Relaxed crystal structures

AcGe (Cmcm), relaxed in r2SCAN:
{"group": "Cmcm", "cell": {"a": 4.587, "b": 15.299, "c": 6.942}, "sites": [["Ac", "4c", 0, 0.4601, 0.25], ["Ac", "4c", 0, 0.732, 0.25], ["Ge", "8f", 0, 0.1071, 0.0646]]}

SrGe (Cmcm), relaxed in r2SCAN:
{"group": "Cmcm", "cell": {"a": 4.824, "b": 13.944, "c": 6.855}, "sites": [["Sr", "4c", 0, 0.4552, 0.25], ["Sr", "4c", 0, 0.7254, 0.25], ["Ge", "8f", 0, 0.0922, 0.0621]]}

Ac2Ge2F (Cmcm), relaxed in r2SCAN:
{"group": "Cmcm", "cell": {"a": 4.513, "b": 16.029, "c": 7.109}, "sites": [["Ac", "4c", 0, 0.46, 0.25], ["Ac", "4c", 0, 0.7308, 0.25], ["Ge", "8f", 0, 0.1007, 0.0739], ["F", "4c", 0, 0.3047, 0.25]]}

Sr2Ge2F (C2/m), relaxed in r2SCAN:
{"group": "C2/m", "cell": {"a": 15.424, "b": 4.57, "c": 6.962, "beta": 91.44}, "sites": [["Sr", "4i", 0.0623, 0, 0.2521], ["Sr", "4i", 0.2197, 0, 0.7088], ["Ge", "4i", 0.4229, 0, 0.0702], ["Ge", "4i", 0.426, 0, 0.4265], ["F", "4i", 0.2167, 0, 0.3417]]}

Ca2Ge2F (C2/m), relaxed in r2SCAN:
{"group": "C2/m", "cell": {"a": 14.685, "b": 4.308, "c": 6.689, "beta": 93.82}, "sites": [["Ca", "4i", 0.0591, 0, 0.2573], ["Ca", "4i", 0.2265, 0, 0.7058], ["Ge", "4i", 0.4176, 0, 0.0571], ["Ge", "4i", 0.4221, 0, 0.4238], ["F", "4i", 0.2135, 0, 0.3418]]}
